Relaxed structures from a DFT study of W on Hf's site near the interface of amorphous HfO2 on amorphous InGa3Zn2O8

They can include metastable forms and reference structures, such as a clean host or a free molecule. Learned potentials proposed many of the starting structures, and made any amorphous part.

A periodic cell (Ga30Hf39In10O160WZn20, charge +1, net moment 1 μB), relaxed in HSE06:
260
Lattice="11 0 0 0 11 0 0 0 25.96" pbc="T T T"
Ga 0.828 4.857 0.158
O 0.645 1.355 0.39
Ga 1.736 9.374 0.533
O 4.402 5.961 0.65
O 4.296 0.009 0.669
O 3.386 8.49 0.826
O 10.234 5.848 0.932
O 0.399 8.125 0.865
Zn 4.8 1.926 1.013
In 9.753 2.41 1.099
O 7.639 9.889 1.22
O 1.801 5.503 1.641
Zn 7.277 0.792 1.677
O 7.097 5.777 1.783
Zn 7.021 7.931 1.815
In 9.745 9.765 1.8
O 1.036 10.383 1.948
Ga 1.419 1.283 2.138
Ga 4.471 9.787 2.083
O 3.164 2.034 2.183
O 6.296 2.493 2.213
Ga 0.499 6.766 2.246
O 8.943 7.763 2.339
O 0.583 3.003 2.402
In 3.454 6.763 2.443
O 9.304 0.816 2.471
Ga 8.883 5.61 2.522
O 8.928 3.713 2.555
Zn 2.584 3.84 2.686
Zn 5.944 4.386 2.658
O 5.187 8.082 2.838
O 5.763 10.996 2.985
O 1.728 7.848 3.096
O 4.196 4.906 3.351
O 10.589 5.796 3.531
O 3.327 10.162 3.47
Zn 4.059 1.002 3.696
Zn 7.767 2.684 3.717
Ga 1.506 9.642 3.714
Ga 0.12 4.056 3.876
O 10.278 9.607 3.94
O 1.173 0.744 4.086
O 8.205 6.04 4.295
In 10.104 0.727 4.51
In 9.038 7.943 4.495
Ga 6.732 10.635 4.47
O 1.861 4.268 4.554
Ga 5.413 7.886 4.705
O 7.081 8.871 4.662
O 6.51 3.683 4.827
O 8.021 0.97 4.939
O 3.456 6.895 4.869
O 10.19 2.947 5.022
Ga 3.414 5.053 5.154
O 3.699 1.955 5.266
Ga 7.21 5.203 5.534
O 1.586 9.268 5.562
O 5.897 6.45 5.699
O 5.877 0.219 5.979
In 1.92 1.243 6.016
Zn 5.089 2.932 6.11
Ga 2.746 8.015 6.126
O 4.557 8.687 6.324
O 9.722 7.879 6.447
O 10.8 0.297 6.55
Zn 0.017 9.286 6.705
Ga 7.444 1.06 6.795
Ga 10.433 3.375 6.797
O 4.081 4.533 6.805
Ga 4.734 10.364 7.112
O 7.937 5.151 7.235
O 1.044 2.623 7.301
O 10.524 5.118 7.299
Zn 5.653 7.215 7.411
O 3.018 10.985 7.375
O 6.335 2.352 7.506
O 9.085 2.295 7.574
Ga 9.111 6.591 7.613
O 2.03 7.421 7.704
O 8.317 10.722 7.774
Ga 9.92 0.613 8.2
O 7.402 7.622 8.219
Zn 0.905 5.886 8.289
O 5.793 10.404 8.589
In 7.695 3.601 8.678
O 0.397 9.805 8.665
Ga 4.205 4.668 8.756
O 4.535 6.651 8.88
Ga 7.443 9.389 8.851
Ga 2.196 10.336 8.903
Zn 1.767 2.659 9.015
O 3.767 2.877 9.129
Zn 5.45 1.57 9.157
O 10.189 6.883 9.207
Ga 2.84 7.384 9.443
O 6.011 4.634 9.537
O 2.362 5.46 9.592
O 3.455 9.172 9.57
O 1.938 0.779 9.961
O 9.89 0.978 10.026
Ga 10.717 8.684 10.02
O 7.16 2.054 10.071
O 8.939 9.308 10.123
In 6.308 6.629 10.2
O 8.853 4.159 10.44
O 6.413 8.823 10.466
O 1.332 7.825 10.6
O 4.804 0.706 10.737
Ga 9.545 5.864 10.684
Ga 4.86 9.888 10.672
O 1.123 3.146 10.757
Ga 8.293 0.941 11.004
Zn 0.471 0.448 11.131
In 3.3 1.995 11.204
O 8.134 6.854 11.168
Ga 1.839 4.803 11.408
Zn 7.242 3.481 11.568
O 3.533 4.016 11.688
O 10.963 5.316 11.698
Ga 7.939 8.81 11.675
O 5.083 6.659 11.88
O 0.09 9.596 11.851
In 10.284 3.147 12.051
O 7.674 10.692 12.196
O 4.527 9.378 12.385
O 8.367 2.104 12.487
Ga 4.72 5.044 12.545
Ga 1.134 8.029 12.496
O 10.996 1.291 12.819
O 2.104 6.316 12.825
O 2.821 0.954 12.929
O 6.223 4.106 12.992
Zn 5.69 8.055 13.191
O 1.278 3.717 13.339
O 10.593 7.402 13.415
O 7.596 8.249 13.364
Zn 10.399 10.418 13.468
Zn 3.451 10.221 13.626
O 9.711 4.195 13.834
Hf 0.253 5.518 13.883
Hf 7.415 0.799 14.09
Hf 1.568 1.939 14.111
O 2.108 8.613 14.059
O 4.302 5.235 14.39
Zn 8.921 7.469 14.527
O 5.732 2.025 14.737
Hf 3.181 6.922 14.717
O 8.934 10.688 14.718
O 4.926 7.932 14.975
Hf 5.747 4.016 15.067
O 0.546 10.806 15.066
O 8.47 2.132 15.338
O 6.133 10.615 15.277
O 1.664 5.679 15.377
O 3.027 2.428 15.516
O 3.305 10.57 15.529
O 7.339 5.045 15.625
O 10.086 5.939 15.633
O 0.394 2.214 15.76
Hf 9.148 4.078 15.833
Hf 9.946 0.853 16.101
Hf 4.605 0.973 16.123
O 7.967 7.892 16.162
Hf 1.58 9.457 16.158
Hf 6.171 8.851 16.43
O 2.713 7.677 16.608
O 0.003 8.109 16.726
O 5.42 3.969 17.067
O 10.963 4.12 17.09
Hf 0.682 6.199 17.09
Hf 1.827 2.988 17.161
O 10.101 10.386 17.495
O 5.946 1.209 17.625
O 5.495 7.181 17.57
Hf 9.136 8.493 17.75
O 8.454 4.283 17.758
Hf 6.851 5.608 17.834
O 9.539 1.85 17.876
O 3.501 1.879 17.901
O 4.941 9.709 17.917
O 7.485 9.684 17.906
O 2.163 10.079 17.904
O 2.179 4.829 18.025
Hf 3.692 8.075 18.44
O 1.058 1.761 18.561
O 8.243 6.848 18.709
Hf 5.272 2.83 18.817
Hf 10.061 3.662 18.929
O 10.76 5.771 18.94
O 1.669 7.513 19.007
Hf 10.086 0.433 19.236
Hf 6.408 10.931 19.21
Hf 2.681 0.492 19.315
O 6.131 4.729 19.483
O 10.134 8.436 19.561
O 3.844 6.431 19.674
O 6.909 2.092 19.813
Hf 1.785 5.625 19.93
O 4.628 0.932 20.001
O 3.277 9.407 20.102
O 8.37 10.81 20.1
O 0.783 10.789 20.175
O 0.755 3.895 20.33
O 9.893 2.08 20.446
O 8.896 4.542 20.352
O 4.206 3.445 20.466
Hf 9.456 6.531 20.468
Hf 0.968 8.781 20.51
O 6.143 9.759 20.925
O 2.377 1.587 21.137
Hf 4.729 5.341 21.202
Hf 7.537 3.317 21.269
O 0.403 6.804 21.293
O 8.053 7.707 21.358
Hf 0.576 2.276 21.515
O 2.658 5.627 21.771
Hf 8.11 9.656 21.784
Hf 4.381 9.055 21.873
O 10.273 9.491 21.937
Hf 4.205 2 22.012
O 6.613 4.951 22.046
O 5.287 7.202 22.013
O 2.265 8.473 22.161
O 6.203 2.18 22.528
O 9.107 5.8 22.606
O 4.248 10.957 22.56
O 8.663 2.819 22.898
O 4.214 3.988 22.927
Hf 7.199 6.737 22.997
O 0.484 3.466 23.116
Hf 1.608 6.809 23.071
O 0.43 0.954 23.234
O 7.115 8.796 23.457
O 8.676 10.779 23.482
Hf 10.684 10.164 23.74
Hf 9.677 4.32 23.812
O 3.171 1.708 24.04
O 0.311 8.214 23.986
O 4.244 8.901 24.051
Hf 7.084 2.258 24.409
O 3.114 6.49 24.435
O 0.278 5.806 24.51
O 5.714 6.043 24.503
Hf 3.91 10.848 24.583
O 6.074 0.35 24.706
Hf 1.279 2.182 24.665
Hf 4.131 4.516 24.782
O 8.295 6.827 24.877
O 1.88 10.318 24.943
O 8.009 4.017 24.988
Hf 7.516 9.998 25.065
O 5.414 3.075 25.436
O 2.314 3.866 25.437
Hf 10.132 7.361 25.385
W 4.572 7.464 25.414
O 10.651 3.492 25.518
O 9.609 9.471 25.491
O 8.213 1.333 25.872
Zn 7.152 5.48 25.862
O 6.079 8.336 25.938

A periodic cell (Ga30Hf39In10O160WZn20, charge +1, net moment 1 μB), relaxed in HSE06:
260
Lattice="11 0 0 0 11 0 0 0 25.96" pbc="T T T"
Ga 0.828 4.856 0.157
O 0.644 1.354 0.388
Ga 1.736 9.373 0.532
O 4.402 5.96 0.648
O 4.295 0.008 0.667
O 3.386 8.49 0.825
O 10.234 5.847 0.93
O 0.399 8.124 0.864
Zn 4.8 1.925 1.012
In 9.753 2.409 1.097
O 7.638 9.888 1.218
O 1.801 5.503 1.639
Zn 7.277 0.791 1.675
O 7.097 5.776 1.781
Zn 7.021 7.93 1.813
In 9.745 9.764 1.799
O 1.036 10.382 1.946
Ga 1.418 1.282 2.136
Ga 4.471 9.786 2.082
O 3.164 2.033 2.182
O 6.296 2.492 2.212
Ga 0.499 6.765 2.244
O 8.943 7.762 2.337
O 0.583 3.002 2.4
In 3.453 6.763 2.441
O 9.304 0.815 2.47
Ga 8.883 5.609 2.52
O 8.928 3.713 2.553
Zn 2.585 3.839 2.684
Zn 5.944 4.385 2.657
O 5.187 8.081 2.837
O 5.763 10.996 2.983
O 1.727 7.848 3.094
O 4.196 4.905 3.349
O 10.589 5.795 3.529
O 3.327 10.161 3.469
Zn 4.058 1.001 3.694
Zn 7.767 2.683 3.716
Ga 1.505 9.641 3.713
Ga 0.12 4.055 3.875
O 10.278 9.607 3.938
O 1.172 0.743 4.085
O 8.205 6.04 4.294
In 10.103 0.726 4.509
In 9.038 7.942 4.494
Ga 6.732 10.634 4.468
O 1.861 4.267 4.552
Ga 5.413 7.885 4.703
O 7.081 8.87 4.66
O 6.51 3.682 4.825
O 8.02 0.969 4.938
O 3.455 6.894 4.867
O 10.19 2.946 5.02
Ga 3.414 5.052 5.152
O 3.698 1.953 5.265
Ga 7.211 5.202 5.532
O 1.585 9.268 5.561
O 5.897 6.449 5.697
O 5.876 0.218 5.977
In 1.919 1.242 6.015
Zn 5.088 2.931 6.108
Ga 2.746 8.015 6.124
O 4.557 8.686 6.322
O 9.722 7.879 6.446
O 10.8 0.296 6.549
Zn 0.017 9.285 6.705
Ga 7.443 1.06 6.793
Ga 10.433 3.376 6.795
O 4.081 4.532 6.804
Ga 4.734 10.363 7.111
O 7.937 5.151 7.233
O 1.043 2.623 7.299
O 10.524 5.118 7.297
Zn 5.653 7.214 7.409
O 3.018 10.984 7.374
O 6.334 2.352 7.504
O 9.084 2.296 7.572
Ga 9.111 6.591 7.611
O 2.031 7.42 7.702
O 8.316 10.723 7.772
Ga 9.918 0.615 8.198
O 7.402 7.621 8.217
Zn 0.905 5.886 8.287
O 5.793 10.404 8.588
In 7.695 3.601 8.677
O 0.4 9.801 8.664
Ga 4.205 4.668 8.754
Ga 7.443 9.389 8.849
O 4.536 6.651 8.879
Ga 2.197 10.335 8.901
Zn 1.767 2.658 9.014
O 3.767 2.876 9.128
Zn 5.45 1.569 9.155
O 10.189 6.882 9.206
Ga 2.841 7.384 9.441
O 6.01 4.634 9.536
O 2.363 5.458 9.59
O 3.456 9.171 9.569
O 1.937 0.778 9.959
O 9.89 0.977 10.024
Ga 10.717 8.682 10.019
O 7.16 2.053 10.07
O 8.94 9.307 10.121
In 6.308 6.629 10.199
O 8.853 4.158 10.438
O 6.414 8.823 10.465
O 1.333 7.823 10.599
O 4.804 0.706 10.735
Ga 9.546 5.863 10.683
Ga 4.861 9.887 10.671
O 1.123 3.145 10.756
Ga 8.293 0.94 11.002
Zn 0.471 0.446 11.129
In 3.299 1.994 11.203
O 8.134 6.853 11.167
Ga 1.839 4.803 11.406
Zn 7.242 3.48 11.567
O 3.533 4.015 11.686
O 10.964 5.315 11.697
Ga 7.939 8.809 11.673
O 0.09 9.594 11.849
O 5.084 6.658 11.879
In 10.284 3.146 12.05
O 7.674 10.691 12.194
O 4.528 9.377 12.384
O 8.367 2.103 12.486
Ga 4.721 5.043 12.544
Ga 1.134 8.028 12.495
O 10.996 1.29 12.817
O 2.104 6.314 12.823
O 2.822 0.953 12.927
O 6.223 4.106 12.99
Zn 5.691 8.054 13.19
O 1.278 3.716 13.338
O 10.594 7.401 13.414
O 7.597 8.248 13.362
Zn 10.4 10.417 13.466
Zn 3.451 10.22 13.624
O 9.711 4.194 13.832
Hf 0.254 5.516 13.881
Hf 7.416 0.798 14.088
Hf 1.568 1.937 14.11
O 2.108 8.611 14.058
O 4.302 5.234 14.389
Zn 8.921 7.468 14.526
O 5.733 2.024 14.735
Hf 3.182 6.921 14.715
O 8.934 10.687 14.716
O 4.926 7.931 14.973
Hf 5.747 4.015 15.065
O 0.546 10.805 15.064
O 8.471 2.131 15.336
O 6.134 10.614 15.275
O 1.664 5.678 15.375
O 3.028 2.427 15.514
O 3.305 10.569 15.527
O 7.339 5.044 15.624
O 10.086 5.938 15.631
O 0.394 2.213 15.758
Hf 9.148 4.078 15.832
Hf 9.946 0.852 16.099
Hf 4.606 0.972 16.121
O 7.967 7.891 16.16
Hf 1.58 9.456 16.157
Hf 6.171 8.85 16.428
O 2.713 7.676 16.606
O 0.003 8.108 16.724
O 5.42 3.968 17.066
O 10.963 4.118 17.088
Hf 0.682 6.198 17.089
Hf 1.827 2.987 17.16
O 10.102 10.385 17.494
O 5.946 1.208 17.623
O 5.495 7.18 17.569
Hf 9.136 8.492 17.748
O 8.454 4.282 17.756
Hf 6.851 5.607 17.833
O 9.539 1.849 17.875
O 3.501 1.878 17.9
O 4.941 9.707 17.915
O 7.485 9.683 17.905
O 2.163 10.079 17.902
O 2.179 4.828 18.023
Hf 3.692 8.074 18.439
O 1.058 1.76 18.559
O 8.243 6.847 18.708
Hf 5.272 2.829 18.816
Hf 10.061 3.661 18.928
O 10.76 5.77 18.938
O 1.669 7.512 19.005
Hf 10.086 0.432 19.235
Hf 6.408 10.93 19.208
Hf 2.681 0.491 19.313
O 6.132 4.728 19.482
O 10.134 8.435 19.56
O 3.844 6.43 19.672
O 6.909 2.091 19.812
Hf 1.785 5.624 19.928
O 4.628 0.931 19.999
O 3.276 9.406 20.1
O 8.37 10.809 20.098
O 0.783 10.787 20.174
O 0.754 3.894 20.329
O 9.893 2.079 20.444
O 8.896 4.54 20.35
O 4.206 3.444 20.464
Hf 9.456 6.53 20.467
Hf 0.968 8.78 20.509
O 6.143 9.758 20.923
O 2.377 1.586 21.136
Hf 4.729 5.34 21.201
Hf 7.537 3.317 21.267
O 0.403 6.803 21.291
O 8.053 7.706 21.357
Hf 0.576 2.275 21.514
O 2.658 5.627 21.769
Hf 8.11 9.655 21.783
Hf 4.381 9.055 21.872
O 10.273 9.49 21.935
Hf 4.205 1.999 22.01
O 6.613 4.95 22.044
O 5.286 7.202 22.012
O 2.265 8.472 22.159
O 6.203 2.179 22.526
O 9.107 5.799 22.604
O 4.248 10.956 22.558
O 8.663 2.818 22.896
O 4.214 3.987 22.925
Hf 7.199 6.736 22.995
O 0.484 3.465 23.114
Hf 1.607 6.809 23.07
O 0.43 0.953 23.232
O 7.116 8.795 23.455
O 8.676 10.778 23.48
Hf 10.683 10.163 23.739
Hf 9.677 4.319 23.811
O 3.171 1.707 24.038
O 0.311 8.213 23.985
O 4.243 8.9 24.049
Hf 7.084 2.257 24.407
O 3.113 6.49 24.434
O 0.278 5.805 24.508
O 5.714 6.042 24.502
Hf 3.91 10.847 24.581
O 6.073 0.349 24.705
Hf 1.278 2.181 24.664
Hf 4.13 4.516 24.781
O 8.295 6.826 24.876
O 1.88 10.317 24.941
O 8.009 4.016 24.986
Hf 7.516 9.998 25.064
O 5.414 3.074 25.434
O 2.313 3.866 25.436
Hf 10.131 7.36 25.383
W 4.572 7.463 25.412
O 10.651 3.491 25.517
O 9.609 9.47 25.489
O 8.213 1.332 25.87
Zn 7.152 5.479 25.86
O 6.079 8.335 25.936

A periodic cell (Ga30Hf39In10O160WZn20, net moment 2 μB), relaxed in HSE06:
260
Lattice="11 0 0 0 11 0 0 0 25.96" pbc="T T T"
Ga 0.85 4.859 0.145
O 6.083 8.495 0.083
O 0.661 1.359 0.402
O 4.448 5.947 0.646
Ga 1.763 9.382 0.551
O 4.271 0.069 0.661
O 10.263 5.853 0.934
O 0.403 8.146 0.881
O 3.413 8.544 0.882
Zn 4.796 1.951 0.998
In 9.77 2.438 1.113
O 7.728 9.942 1.268
O 1.821 5.517 1.629
Zn 7.304 0.824 1.679
O 7.118 5.777 1.768
Zn 7.019 7.95 1.78
In 9.781 9.778 1.816
Ga 4.502 9.779 2.03
O 1.047 10.393 1.966
Ga 1.434 1.298 2.144
O 3.172 2.058 2.198
O 6.29 2.523 2.223
Ga 0.523 6.773 2.249
O 8.938 7.748 2.343
O 0.599 3.02 2.404
In 3.487 6.787 2.397
O 9.345 0.855 2.49
Ga 8.892 5.64 2.525
O 8.954 3.741 2.58
Zn 5.92 4.423 2.569
Zn 2.591 3.865 2.681
O 5.21 8.069 2.869
O 5.789 0.003 2.959
O 1.752 7.85 3.107
O 4.209 4.922 3.353
O 10.606 5.815 3.538
O 3.372 10.17 3.456
Zn 4.086 1.007 3.676
Zn 7.753 2.717 3.707
Ga 1.565 9.649 3.71
Ga 0.119 4.069 3.872
O 10.261 9.616 3.958
O 1.19 0.748 4.095
O 8.217 6.041 4.313
In 10.112 0.739 4.508
In 9.027 7.954 4.495
Ga 6.74 10.634 4.452
O 1.866 4.268 4.56
Ga 5.417 7.878 4.712
O 7.081 8.877 4.704
O 8.024 0.972 4.938
O 6.536 3.661 4.886
O 3.46 6.894 4.893
O 10.21 2.952 5.028
Ga 3.421 5.058 5.149
O 3.72 1.95 5.261
Ga 7.216 5.203 5.543
O 1.6 9.278 5.562
O 5.901 6.446 5.714
O 5.877 0.22 5.966
In 1.935 1.265 6.007
Zn 5.098 2.934 6.109
Ga 2.748 8.015 6.133
O 4.558 8.688 6.341
O 9.724 7.888 6.452
O 10.802 0.307 6.557
Zn 0.014 9.302 6.682
Ga 7.439 1.061 6.777
Ga 10.444 3.382 6.797
O 4.076 4.527 6.81
Ga 4.736 10.372 7.102
O 1.055 2.632 7.304
O 10.532 5.125 7.3
O 7.944 5.16 7.251
O 3.023 0 7.377
Zn 5.65 7.229 7.413
O 6.336 2.342 7.518
O 9.095 2.308 7.579
Ga 9.119 6.596 7.611
O 2.029 7.427 7.714
O 8.311 10.735 7.778
Ga 9.915 0.625 8.196
O 7.399 7.628 8.226
Zn 0.913 5.888 8.286
O 5.786 10.406 8.59
In 7.697 3.598 8.675
Ga 4.21 4.666 8.749
O 0.403 9.801 8.662
Ga 7.441 9.397 8.848
O 4.535 6.65 8.884
Ga 2.197 10.337 8.894
Zn 1.772 2.655 9.018
O 3.771 2.876 9.139
Zn 5.456 1.56 9.157
O 10.19 6.885 9.21
Ga 2.843 7.385 9.447
O 6.013 4.633 9.538
O 2.363 5.459 9.595
O 3.453 9.175 9.575
O 1.942 0.776 9.963
O 9.893 0.977 10.026
Ga 10.718 8.682 10.013
O 7.164 2.051 10.074
O 8.94 9.308 10.12
In 6.312 6.63 10.191
O 8.855 4.156 10.441
O 6.414 8.827 10.467
O 1.333 7.823 10.602
O 4.813 0.708 10.746
Ga 9.546 5.862 10.681
Ga 4.86 9.889 10.67
O 1.119 3.145 10.756
Ga 8.297 0.938 11.005
Zn 0.474 0.441 11.129
In 3.303 1.993 11.206
O 8.135 6.851 11.166
Ga 1.836 4.802 11.404
Zn 7.24 3.476 11.564
O 3.527 4.013 11.695
O 10.963 5.315 11.695
Ga 7.941 8.806 11.671
O 0.084 9.592 11.849
O 5.085 6.66 11.871
In 10.282 3.143 12.048
O 7.679 10.687 12.195
O 4.529 9.379 12.384
O 8.364 2.1 12.489
Ga 4.719 5.047 12.538
Ga 1.128 8.025 12.495
O 10.99 1.285 12.813
O 2.1 6.31 12.822
O 2.813 0.946 12.923
O 6.216 4.102 12.981
Zn 5.69 8.053 13.188
O 1.268 3.708 13.341
O 10.588 7.397 13.412
O 7.597 8.243 13.358
Zn 10.391 10.414 13.466
Zn 3.449 10.215 13.626
O 9.703 4.192 13.825
Hf 0.247 5.512 13.88
Hf 7.41 0.792 14.091
Hf 1.562 1.928 14.111
O 2.105 8.609 14.051
O 4.297 5.236 14.381
Zn 8.915 7.462 14.53
O 5.726 2.017 14.725
Hf 3.174 6.92 14.715
O 8.929 10.68 14.72
O 4.918 7.93 14.966
Hf 5.735 4.008 15.059
O 0.538 10.799 15.06
O 8.465 2.124 15.336
O 6.127 10.608 15.27
O 1.654 5.677 15.373
O 3.022 2.426 15.507
O 3.297 10.569 15.524
O 7.327 5.038 15.61
O 10.074 5.934 15.624
O 0.39 2.201 15.758
Hf 9.136 4.074 15.828
Hf 9.939 0.845 16.106
Hf 4.599 0.971 16.122
O 7.954 7.885 16.157
Hf 1.57 9.451 16.159
Hf 6.159 8.846 16.433
O 2.706 7.677 16.6
O 10.992 8.102 16.715
O 5.405 3.947 17.047
O 10.95 4.11 17.078
Hf 0.669 6.192 17.091
Hf 1.819 2.981 17.16
O 10.095 10.377 17.495
O 5.942 1.199 17.617
O 5.481 7.173 17.558
O 8.44 4.272 17.743
Hf 9.125 8.484 17.75
Hf 6.84 5.605 17.825
O 9.526 1.836 17.879
O 3.494 1.868 17.892
O 4.93 9.7 17.911
O 7.476 9.677 17.903
O 2.147 10.084 17.894
O 2.165 4.823 18.014
Hf 3.676 8.067 18.444
O 1.051 1.758 18.555
O 8.228 6.839 18.699
Hf 5.266 2.822 18.814
Hf 10.05 3.65 18.926
O 10.74 5.76 18.926
O 1.65 7.507 18.992
Hf 10.068 0.418 19.246
Hf 6.398 10.925 19.215
Hf 2.674 0.485 19.318
O 6.096 4.733 19.449
O 10.12 8.428 19.552
O 3.824 6.424 19.663
O 6.903 2.086 19.809
Hf 1.766 5.619 19.927
O 4.622 0.92 19.986
O 3.258 9.405 20.091
O 8.355 10.8 20.106
O 0.771 10.78 20.172
O 0.737 3.884 20.32
O 8.878 4.527 20.332
O 9.884 2.069 20.446
O 4.196 3.428 20.454
Hf 9.439 6.515 20.471
Hf 0.951 8.769 20.513
O 6.13 9.745 20.916
O 2.37 1.579 21.134
Hf 4.716 5.324 21.195
Hf 7.545 3.289 21.285
O 0.387 6.79 21.275
O 8.044 7.694 21.351
Hf 0.569 2.265 21.523
O 2.64 5.604 21.75
Hf 8.085 9.639 21.799
Hf 4.368 9.045 21.877
O 10.258 9.476 21.929
Hf 4.202 1.995 22.023
O 6.609 4.931 22.007
O 5.272 7.186 21.994
O 2.257 8.453 22.142
O 6.206 2.165 22.528
O 9.096 5.774 22.587
O 4.259 10.955 22.552
O 8.676 2.8 22.902
O 4.212 3.973 22.912
Hf 7.182 6.713 23
O 0.493 3.457 23.114
Hf 1.607 6.789 23.077
O 0.413 0.943 23.238
O 7.085 8.762 23.453
O 8.651 10.742 23.486
Hf 10.653 10.152 23.738
Hf 9.678 4.317 23.818
O 3.169 1.691 24.02
O 0.315 8.21 23.985
O 4.226 8.899 24.017
Hf 7.087 2.246 24.425
O 3.073 6.413 24.395
O 0.263 5.797 24.498
O 5.748 5.994 24.46
Hf 3.918 10.836 24.588
O 6.095 0.337 24.724
Hf 1.288 2.169 24.67
Hf 4.137 4.551 24.769
O 8.315 6.827 24.865
O 8.012 4.025 24.974
O 1.89 10.32 24.955
Hf 7.475 9.926 25.113
O 5.421 3.071 25.423
O 2.325 3.846 25.444
Hf 10.14 7.364 25.393
W 4.579 7.462 25.376
O 10.663 3.492 25.517
O 9.596 9.449 25.481
Zn 7.144 5.493 25.844
O 8.228 1.395 25.904
